Relaxed structures from a DFT study of a regular Si-Si bond near the interface of Si4O5N2 on Si(001)

They can include metastable forms and reference structures, such as a clean host or a free molecule. Learned potentials proposed many of the starting structures, and made any amorphous part.

A periodic cell (H6N22O54Si154, charge +2), relaxed in r2SCAN:
236
Lattice="11.5491 0 0 0 11.5491 0 -0.5436 -0.5228 28.8671" pbc="T T T"
O 10.913 7.291 0.165
O 3.306 11.326 0.324
O 0.397 11.351 0.3
Si 10.303 11.417 0.493
Si 9.297 3.842 0.571
O 5.157 6.02 0.593
Si 4.946 11.245 0.628
Si 2.2 3.556 0.661
Si 4.571 7.527 0.654
Si 5.205 3.281 0.83
Si 9.467 7.442 1.001
Si 2.269 7.585 1.004
Si 1.847 11.351 1.115
Si 9.557 1.786 1.805
O 5.54 8.064 1.853
Si 9.546 9.578 1.948
Si 5.473 5.233 2.037
Si 1.785 5.525 2.013
Si 5.484 1.451 2.137
Si 1.834 1.824 2.233
Si 9.372 5.513 2.228
Si 5.525 9.658 2.288
Si 1.813 9.419 2.368
Si 7.581 1.719 3.256
Si 11.346 1.858 3.405
Si 7.385 5.606 3.413
Si 11.399 5.556 3.417
Si 7.612 9.652 3.377
Si 3.64 5.558 3.494
Si 11.331 9.455 3.5
Si 3.694 1.722 3.627
Si 3.677 9.566 3.734
Si 7.488 3.65 4.723
Si 7.49 7.612 4.69
Si 7.574 -0.068 4.807
Si 11.347 7.496 4.793
Si 11.35 11.446 4.772
Si 3.689 3.688 4.906
Si 11.369 3.703 4.85
Si 3.686 7.509 4.857
Si 3.63 11.447 5.046
Si 9.4 7.53 6.113
Si 1.653 -0.114 6.242
Si 9.463 -0.108 6.183
Si 1.735 3.685 6.225
Si 5.635 3.677 6.201
Si 9.403 3.704 6.15
Si 1.723 7.533 6.168
Si 5.628 7.554 6.16
Si 5.649 11.425 6.208
Si 5.637 5.633 7.534
Si 9.405 5.636 7.523
Si 1.694 9.472 7.515
Si 5.602 9.474 7.526
Si 9.432 9.468 7.488
Si 1.709 1.783 7.598
Si 5.613 1.77 7.573
Si 9.437 1.797 7.554
Si 1.731 5.633 7.562
Si 3.635 9.493 8.843
Si 3.667 1.758 8.898
Si 7.518 1.77 8.928
Si 11.346 1.785 8.938
Si 3.686 5.641 8.895
Si 7.52 5.645 8.932
Si 11.338 5.641 8.907
Si 7.522 9.467 8.877
Si 11.342 9.483 8.88
Si 3.652 -0.17 10.247
Si 3.676 3.685 10.234
Si 3.645 7.602 10.236
Si -0.193 -0.161 10.281
Si 7.508 -0.18 10.26
Si 7.5 3.704 10.255
Si 11.354 3.706 10.268
Si 7.503 7.584 10.287
Si 11.352 7.594 10.258
Si 1.753 -0.167 11.64
Si 5.566 -0.18 11.608
Si 9.422 -0.163 11.627
Si 1.756 3.664 11.596
Si 5.58 3.7 11.614
Si 9.419 3.664 11.591
Si 1.73 7.575 11.631
Si 9.446 7.63 11.626
Si 5.545 7.655 11.622
Si 9.434 5.632 12.83
Si 5.606 1.735 12.936
Si 1.734 5.594 12.923
Si 5.477 5.691 12.878
Si 1.756 1.76 13.003
Si 9.379 1.752 12.981
Si 1.788 9.479 13.052
Si 5.61 9.54 13.102
Si 9.412 9.527 13.074
Si 7.475 5.793 14.043
Si -0.22 5.474 14.21
Si -0.225 1.633 14.305
Si 3.731 1.767 14.321
Si 7.466 1.72 14.378
Si 3.598 5.661 14.354
Si -0.159 9.514 14.377
Si 3.686 9.53 14.504
Si 7.532 9.651 14.533
Si 7.247 3.867 15.256
Si -0.266 7.419 15.47
Si 10.959 3.534 15.565
Si 7.484 7.562 15.592
Si 3.674 3.693 15.685
Si 3.726 -0.04 15.831
Si -0.166 -0.157 15.85
Si 3.794 7.523 15.861
Si 7.616 0.005 16.083
H 0.572 3.56 16.693
Si 1.646 7.568 16.72
Si 8.931 3.876 16.757
Si 5.597 4.432 16.83
Si 9.412 7.093 16.81
Si 5.786 6.788 16.998
Si 1.764 0.42 17.065
Si 2.017 2.841 17.111
Si 5.571 -0.017 17.338
N 9.276 5.42 17.411
Si 9.684 -0.011 17.519
O 8.265 2.749 17.791
O 1.295 8.083 18.188
O 5.337 10.118 18.199
O 6.026 3.952 18.367
N 9.766 7.626 18.424
N 5.63 1.349 18.476
O 6.301 6.96 18.533
O 9.499 10.232 18.462
O 10.262 1.142 18.57
O 2.149 3.502 18.59
Si 6.878 2.593 18.654
Si 9.702 5.991 18.959
Si 1.85 0.003 19.422
O 11.143 5.429 19.433
Si 9.392 8.939 19.439
O 3.395 8.683 19.544
N 3.562 -0.099 19.643
Si 4.428 9.945 19.562
Si 1.788 8.457 19.712
Si 4.557 1.305 19.877
Si 7.151 7.053 19.928
N 7.807 8.661 20.024
Si 10.854 1.34 20.098
N 1.038 1.492 20.055
O 7.405 2.317 20.142
N 8.491 5.905 20.132
N 1.175 10.056 20.079
Si 1.967 2.999 20.152
O 1.333 7.13 20.589
N 3.511 2.49 20.694
O 7.58 -0.31 20.801
Si 0.441 5.714 20.798
O 10.393 9.031 20.762
O 5.421 9.695 20.803
O 10.559 0.005 20.947
O 10.145 2.537 20.922
O 1.363 4.33 20.935
H 6.138 6.828 20.955
Si 7.025 9.742 21.087
Si -0.121 10.223 21.222
Si 7.081 1.167 21.273
N 5.404 1.117 21.401
Si 9.02 5.649 21.754
N 10.764 5.872 22.019
H 2.983 0.44 22.157
Si 3.928 1.559 22.171
O 8.613 4.166 22.248
Si 9.261 2.693 22.306
O 8.03 1.641 22.484
O 8.106 6.729 22.532
O 7.319 9.281 22.616
O 0.543 10.389 22.69
Si 7.232 7.824 23.336
O 5.647 7.434 23.369
O 10.203 2.474 23.582
O 3.971 2.035 23.716
Si 10.973 6.167 23.725
H 1.179 4.644 23.792
O 10.82 7.752 24.061
Si 1.01 10.897 24.199
H 7.072 4.377 24.331
N 0.868 5.456 24.31
O 3.233 8.097 24.337
O 2.517 -0.068 24.404
O 9.64 5.545 24.431
O 0.058 0.567 24.64
Si 4.71 7.511 24.693
N 7.846 7.747 24.927
Si 3.584 1.022 24.98
Si 10.49 1.679 24.964
N 0.881 9.485 25.139
N 7.11 4.95 25.162
Si 8.387 6.078 25.322
Si 10.908 8.756 25.346
O 4.601 6.021 25.366
O 9.795 9.922 25.419
O 4.918 0.249 25.454
Si 2.205 8.504 25.55
O 9.203 0.927 25.591
N 5.385 8.612 25.829
O 10.998 2.794 25.998
Si 1.355 5.547 25.972
Si 7.066 8.827 26.047
N 7.279 10.547 26.03
O 3.025 1.935 26.184
Si 5.732 5.139 26.164
O 1.811 7.077 26.21
Si 8.905 11.018 26.237
O 2.48 4.463 26.394
Si 5.947 -0.09 26.679
O 10.874 7.91 26.716
O 2.967 9.379 26.662
N 5.099 3.666 26.795
N 8.875 6.141 26.944
Si 3.405 3.29 27.033
N 0.014 5.257 27.019
Si 4.461 9.096 27.181
O 6.502 1.293 27.317
Si -0.387 3.621 27.368
O 6.294 6.03 27.411
Si 10.461 6.508 27.429
O 7.466 8.372 27.56
O 9.237 11.019 27.827
Si 6.086 2.752 27.929
Si 7.628 6.783 27.947
N 5.112 10.527 27.898
O 0.734 2.825 28.204
O 4.38 7.882 28.227
O 9.906 3.608 28.351
O 7.44 3.452 28.469
H 1.206 7.313 28.518
N 3.197 2.997 28.748

A periodic cell (H6N22O54Si154, charge +2), relaxed in HSE06:
236
Lattice="11.5491 0 0 0 11.5491 0 -0.5436 -0.5228 28.8671" pbc="T T T"
O 10.918 7.283 0.167
O 0.393 11.347 0.325
O 3.302 11.315 0.343
Si 10.302 11.414 0.516
Si 9.3 3.83 0.578
O 5.156 6.027 0.612
Si 4.941 11.244 0.632
Si 2.2 3.558 0.663
Si 4.574 7.533 0.677
Si 5.189 3.286 0.832
Si 9.475 7.439 1.001
Si 2.273 7.579 1.034
Si 1.845 11.346 1.133
Si 9.564 1.782 1.826
O 5.546 8.067 1.87
Si 5.469 5.234 2.048
Si 1.795 5.518 2.035
Si 9.554 9.571 1.965
Si 5.481 1.454 2.138
Si 1.842 1.823 2.24
Si 9.378 5.509 2.231
Si 5.529 9.66 2.299
Si 1.815 9.417 2.39
Si 7.581 1.714 3.263
Si 11.355 1.854 3.418
Si 7.39 5.598 3.42
Si 11.401 5.551 3.429
Si 7.617 9.646 3.389
Si 3.645 5.556 3.512
Si 11.334 9.448 3.519
Si 3.699 1.718 3.637
Si 3.684 9.564 3.748
Si 7.494 3.642 4.73
Si 7.495 7.604 4.699
Si 7.58 -0.072 4.816
Si 11.352 7.489 4.809
Si 11.358 11.442 4.784
Si 3.697 3.682 4.916
Si 11.375 3.698 4.861
Si 3.693 7.507 4.873
Si 3.638 11.444 5.06
Si 9.402 7.522 6.127
Si 9.47 -0.112 6.191
Si 1.742 3.679 6.232
Si 5.642 3.668 6.21
Si 9.408 3.696 6.157
Si 1.73 7.526 6.18
Si 5.637 7.548 6.175
Si 5.659 11.418 6.22
Si 1.66 11.429 6.253
Si 5.645 5.622 7.543
Si 9.411 5.624 7.532
Si 1.702 9.465 7.525
Si 5.614 9.468 7.542
Si 9.438 9.465 7.497
Si 1.716 1.778 7.606
Si 5.622 1.765 7.584
Si 9.445 1.791 7.563
Si 1.739 5.624 7.571
Si 3.675 1.752 8.905
Si 7.528 1.764 8.937
Si 11.354 1.779 8.946
Si 3.694 5.629 8.902
Si 7.527 5.626 8.941
Si 11.346 5.628 8.913
Si 3.644 9.486 8.854
Si 7.535 9.465 8.896
Si 11.349 9.476 8.888
Si 3.683 3.675 10.244
Si 3.656 7.59 10.239
Si -0.188 -0.168 10.287
Si 3.657 -0.173 10.256
Si 7.516 -0.176 10.279
Si -0.185 3.696 10.28
Si 7.515 3.688 10.274
Si -0.187 7.582 10.259
Si 7.523 7.566 10.286
Si 1.757 -0.17 11.647
Si 5.567 -0.173 11.622
Si 9.435 -0.163 11.642
Si 9.435 3.648 11.611
Si 1.765 3.656 11.609
Si 5.586 3.686 11.622
Si 1.738 7.558 11.631
Si 5.565 7.644 11.611
Si 9.461 7.593 11.63
Si 1.745 5.585 12.936
Si 9.481 5.606 12.862
Si 5.511 5.685 12.866
Si 5.59 1.736 12.971
Si 9.408 1.742 13.013
Si 1.742 1.752 13.021
Si 1.792 9.467 13.04
Si 9.406 9.502 13.047
Si 5.626 9.527 13.085
Si 7.501 5.776 14.039
Si -0.183 5.417 14.26
Si 3.637 5.659 14.327
Si -0.172 9.47 14.336
Si -0.211 1.677 14.364
Si 7.474 1.72 14.376
Si 3.696 1.78 14.356
Si 3.703 9.506 14.476
Si 7.54 9.641 14.521
Si 7.315 3.86 15.274
Si -0.256 7.399 15.462
Si 7.502 7.553 15.574
Si 3.682 3.734 15.706
Si -0.218 -0.22 15.804
Si 3.749 -0.075 15.811
Si 11.184 3.543 15.783
Si 3.825 7.511 15.839
Si 7.612 -0.001 16.063
Si 1.668 7.587 16.698
Si 9.017 3.865 16.769
Si 5.636 4.435 16.82
Si 9.419 7.09 16.806
H 1.711 1.721 16.949
Si 1.74 0.095 17.022
Si 1.709 3.387 16.95
Si 5.814 6.787 16.991
Si 5.58 -0.021 17.332
N 9.279 5.43 17.418
Si 9.659 -0.03 17.495
O 8.284 2.753 17.784
O 1.339 8.095 18.17
O 5.349 10.127 18.205
N 5.636 1.359 18.441
O 6.038 3.952 18.358
N 9.752 7.64 18.418
O 10.251 1.121 18.536
O 1.963 3.628 18.528
O 6.313 6.973 18.527
O 9.465 10.232 18.454
Si 6.893 2.595 18.631
Si 9.693 6.01 18.962
Si 1.849 -0.014 19.418
O 11.131 5.454 19.441
Si 9.378 8.947 19.437
O 3.409 8.696 19.545
N 3.56 -0.082 19.606
Si 4.434 9.962 19.56
Si 1.807 8.454 19.708
Si 4.544 1.336 19.821
Si 7.15 7.067 19.929
N 1.035 1.497 19.958
N 7.798 8.676 20.036
Si 10.848 1.329 20.055
O 7.405 2.309 20.119
Si 1.926 3.034 20.068
N 8.49 5.928 20.14
N 1.192 10.045 20.089
N 3.481 2.526 20.593
O 1.345 7.128 20.574
O 10.394 9.039 20.745
O 7.553 -0.297 20.834
Si 0.436 5.725 20.798
O 5.41 9.719 20.811
O 10.588 0.001 20.916
O 10.145 2.506 20.91
O 1.342 4.33 20.927
H 6.127 6.84 20.949
Si 7.012 9.75 21.101
Si -0.114 10.216 21.217
Si 7.052 1.189 21.263
N 5.369 1.17 21.354
Si 9.025 5.663 21.758
N 10.768 5.9 22.023
H 2.911 0.517 22.09
Si 3.887 1.61 22.108
O 8.647 4.168 22.227
Si 9.26 2.682 22.293
O 7.996 1.672 22.471
O 8.09 6.724 22.537
O 7.301 9.275 22.623
O 0.533 10.389 22.688
Si 7.218 7.819 23.341
O 5.636 7.431 23.374
O 10.183 2.44 23.577
O 3.96 2.043 23.665
Si 10.969 6.179 23.731
H 1.182 4.662 23.782
O 10.817 7.758 24.082
Si 1.011 10.899 24.193
N 0.857 5.458 24.313
O 3.233 8.087 24.346
O 2.515 -0.05 24.366
H 7.081 4.367 24.352
O 9.629 5.557 24.419
O 0.055 0.559 24.641
Si 4.71 7.507 24.705
Si 3.588 1.037 24.941
N 7.831 7.749 24.93
Si 10.485 1.666 24.967
N 0.888 9.487 25.136
N 7.114 4.953 25.172
Si 8.384 6.088 25.322
O 4.913 0.257 25.432
O 4.613 6.022 25.378
Si 10.915 8.759 25.366
O 9.794 9.912 25.458
O 9.208 0.913 25.609
Si 2.204 8.495 25.553
N 5.379 8.612 25.84
O 10.995 2.784 25.995
Si 1.349 5.542 25.973
N 7.272 10.549 26.042
O 3.041 1.954 26.146
Si 7.058 8.829 26.054
Si 5.742 5.141 26.176
O 1.806 7.07 26.21
Si 8.9 11.013 26.264
O 2.477 4.464 26.39
Si 5.928 -0.089 26.67
O 10.897 7.908 26.729
O 2.962 9.364 26.668
N 5.102 3.674 26.805
N 8.883 6.157 26.938
Si 3.408 3.294 27.024
N 0.007 5.249 27.015
Si 4.455 9.093 27.192
O 6.473 1.293 27.312
Si -0.397 3.614 27.367
O 6.308 6.027 27.423
Si 10.468 6.508 27.433
O 7.463 8.373 27.561
Si 6.075 2.748 27.938
Si 7.639 6.789 27.946
N 5.096 10.532 27.895
O 9.226 11.017 27.854
O 0.718 2.833 28.22
O 9.887 3.595 28.335
O 4.377 7.893 28.252
O 7.43 3.422 28.499
H 1.214 7.291 28.544
N 3.189 2.996 28.737

A periodic cell (H6N22O54Si154, charge +1, net moment 1 μB), relaxed in HSE06:
236
Lattice="11.5491 0 0 0 11.5491 0 -0.5436 -0.5228 28.8671" pbc="T T T"
O 10.912 7.278 0.159
O 0.387 11.35 0.341
O 3.298 11.32 0.361
Si 10.294 11.417 0.517
Si 9.296 3.83 0.565
O 5.149 6.027 0.619
Si 4.941 11.251 0.626
Si 2.193 3.56 0.656
Si 4.575 7.537 0.675
Si 5.177 3.285 0.821
Si 9.471 7.44 0.991
Si 2.274 7.579 1.036
Si 1.84 11.35 1.142
Si 9.56 1.788 1.832
O 5.554 8.075 1.862
Si 1.797 5.519 2.049
Si 9.548 9.569 1.971
Si 5.483 1.461 2.142
Si 5.466 5.232 2.051
Si 9.38 5.511 2.226
Si 1.837 1.833 2.252
Si 5.531 9.662 2.306
Si 1.812 9.411 2.4
Si 7.581 1.717 3.271
Si 11.351 1.859 3.424
Si 7.394 5.593 3.422
Si 11.399 5.551 3.434
Si 7.616 9.649 3.401
Si 3.648 5.551 3.522
Si 11.329 9.455 3.525
Si 3.699 1.72 3.638
Si 3.681 9.562 3.754
Si 7.495 3.644 4.744
Si 7.498 7.603 4.709
Si 7.583 -0.069 4.828
Si 11.354 7.492 4.82
Si 11.36 11.445 4.796
Si 3.699 3.679 4.932
Si 11.374 3.703 4.875
Si 3.698 7.505 4.888
Si 3.641 11.442 5.067
Si 9.403 7.529 6.139
Si 9.473 -0.106 6.202
Si 1.744 3.679 6.244
Si 5.646 3.666 6.224
Si 9.411 3.696 6.171
Si 1.732 7.531 6.192
Si 5.643 7.552 6.189
Si 5.66 11.423 6.229
Si 1.662 11.434 6.262
Si 9.418 5.627 7.543
Si 1.711 9.471 7.54
Si 9.444 9.475 7.511
Si 1.722 1.779 7.62
Si 5.625 1.764 7.601
Si 9.453 1.792 7.578
Si 1.744 5.625 7.583
Si 5.644 5.623 7.555
Si 5.618 9.478 7.555
Si 3.678 1.75 8.924
Si 7.536 1.756 8.947
Si 3.697 5.633 8.917
Si 7.532 5.631 8.948
Si 11.351 5.633 8.925
Si 3.651 9.494 8.872
Si 7.538 9.488 8.91
Si 11.354 9.485 8.902
Si 11.362 1.777 8.962
Si -0.173 -0.163 10.31
Si 3.66 -0.17 10.284
Si 7.525 -0.162 10.319
Si -0.173 3.697 10.29
Si 3.682 3.678 10.257
Si 7.52 3.683 10.271
Si -0.172 7.586 10.268
Si 3.659 7.595 10.252
Si 7.53 7.581 10.277
Si 9.437 3.645 11.611
Si 1.77 3.661 11.632
Si 5.597 3.685 11.623
Si 9.462 7.61 11.623
Si 5.582 7.663 11.606
Si 1.762 -0.172 11.686
Si 5.566 -0.162 11.66
Si 9.457 -0.156 11.678
Si 1.746 7.563 11.651
Si 9.484 5.616 12.83
Si 5.533 5.695 12.835
Si 5.564 1.761 13.009
Si 9.445 1.761 13.046
Si 1.756 5.591 12.954
Si 1.747 1.757 13.051
Si 1.803 9.462 13.077
Si 5.615 9.523 13.107
Si 9.448 9.495 13.07
Si 7.515 5.777 14.027
Si -0.213 5.441 14.243
Si 3.694 5.674 14.301
Si -0.184 1.712 14.434
Si 7.482 1.725 14.374
Si 3.673 1.813 14.429
Si -0.154 9.421 14.397
Si 3.712 9.459 14.524
Si 7.555 9.627 14.511
Si 7.329 3.863 15.27
Si -0.124 7.363 15.523
Si 7.53 7.544 15.574
Si 3.613 3.809 15.733
Si -0.186 -0.231 15.801
Si 3.729 -0.098 15.809
Si -0.264 3.618 15.823
Si 3.74 7.469 15.862
Si 7.616 -0.01 16.051
Si 9.063 3.861 16.743
Si 5.625 4.447 16.785
Si 9.483 7.075 16.769
Si 5.787 6.798 16.942
Si 1.69 6.876 16.919
Si 1.743 0.19 17.017
H 1.719 1.689 16.998
Si 1.706 4.371 17.056
Si 5.569 -0.034 17.311
N 9.289 5.425 17.41
Si 9.679 -0.036 17.474
O 8.291 2.753 17.753
O 1.389 7.837 18.218
O 5.353 10.12 18.202
O 6.039 3.948 18.324
N 5.639 1.35 18.419
N 9.753 7.635 18.4
O 9.464 10.23 18.438
O 10.237 1.113 18.532
O 1.98 3.708 18.537
O 6.296 6.976 18.492
Si 6.895 2.595 18.594
Si 9.691 6.013 18.947
Si 1.842 -0.048 19.356
Si 9.38 8.941 19.411
O 11.122 5.457 19.458
Si 4.424 9.948 19.549
N 3.556 -0.097 19.603
O 3.417 8.673 19.556
Si 1.813 8.374 19.678
Si 4.533 1.327 19.788
N 1.042 1.491 19.938
Si 7.137 7.071 19.88
Si 10.867 1.317 20.035
Si 1.918 3.043 20.021
N 7.797 8.673 20.01
N 1.19 9.991 20.039
O 7.403 2.308 20.091
N 8.48 5.934 20.125
N 3.476 2.525 20.566
O 1.354 7.107 20.668
O 10.377 9.028 20.738
O 7.553 -0.302 20.822
Si 0.44 5.711 20.811
O 5.409 9.713 20.804
O 10.616 -0.013 20.903
O 10.145 2.484 20.902
H 6.132 6.847 20.922
O 1.318 4.302 20.956
Si 7.01 9.745 21.072
Si 7.042 1.188 21.228
Si -0.095 10.188 21.17
N 5.362 1.169 21.331
Si 9.011 5.652 21.731
N 10.746 5.886 22.027
H 2.901 0.518 22.08
Si 3.876 1.612 22.067
O 8.639 4.158 22.213
Si 9.249 2.67 22.264
O 7.981 1.667 22.45
O 8.081 6.688 22.559
O 7.302 9.261 22.601
O 0.545 10.356 22.661
Si 7.213 7.811 23.317
O 5.626 7.428 23.373
O 3.951 2.038 23.641
O 10.154 2.437 23.573
H 1.269 4.761 23.72
Si 10.95 6.169 23.718
O 10.786 7.749 24.084
Si 1.004 10.882 24.152
H 7.069 4.375 24.348
N 0.846 5.463 24.311
O 2.503 -0.059 24.363
O 3.222 8.083 24.351
O 9.634 5.541 24.451
O 0.037 0.536 24.61
Si 4.702 7.51 24.697
Si 3.578 1.037 24.907
Si 10.481 1.654 24.942
N 7.815 7.748 24.922
N 0.877 9.48 25.125
N 7.107 4.95 25.176
Si 8.376 6.091 25.311
O 4.901 0.259 25.426
O 4.605 6.028 25.384
Si 10.905 8.753 25.355
O 9.781 9.902 25.47
O 9.21 0.912 25.619
Si 2.189 8.492 25.551
N 5.367 8.618 25.836
O 11.012 2.759 25.985
Si 1.338 5.543 25.961
Si 7.049 8.831 26.041
N 7.264 10.552 26.043
O 3.04 1.955 26.128
Si 5.735 5.147 26.173
O 1.803 7.067 26.224
Si 8.894 11.012 26.262
O 2.467 4.466 26.393
Si 5.917 -0.085 26.656
O 10.894 7.907 26.729
O 2.946 9.361 26.673
N 5.093 3.678 26.803
N 8.868 6.163 26.936
Si 3.399 3.29 27.005
N -0.007 5.243 27.004
Si 4.442 9.096 27.184
O 6.463 1.294 27.309
Si -0.408 3.605 27.344
O 6.296 6.025 27.431
Si 10.457 6.506 27.42
O 7.446 8.378 27.556
Si 6.064 2.749 27.929
Si 7.628 6.796 27.939
N 5.083 10.538 27.891
O 9.217 11.015 27.859
O 0.697 2.84 28.23
O 9.864 3.577 28.303
O 4.371 7.902 28.255
O 7.411 3.422 28.512
H 1.209 7.287 28.548
N 3.178 2.99 28.728
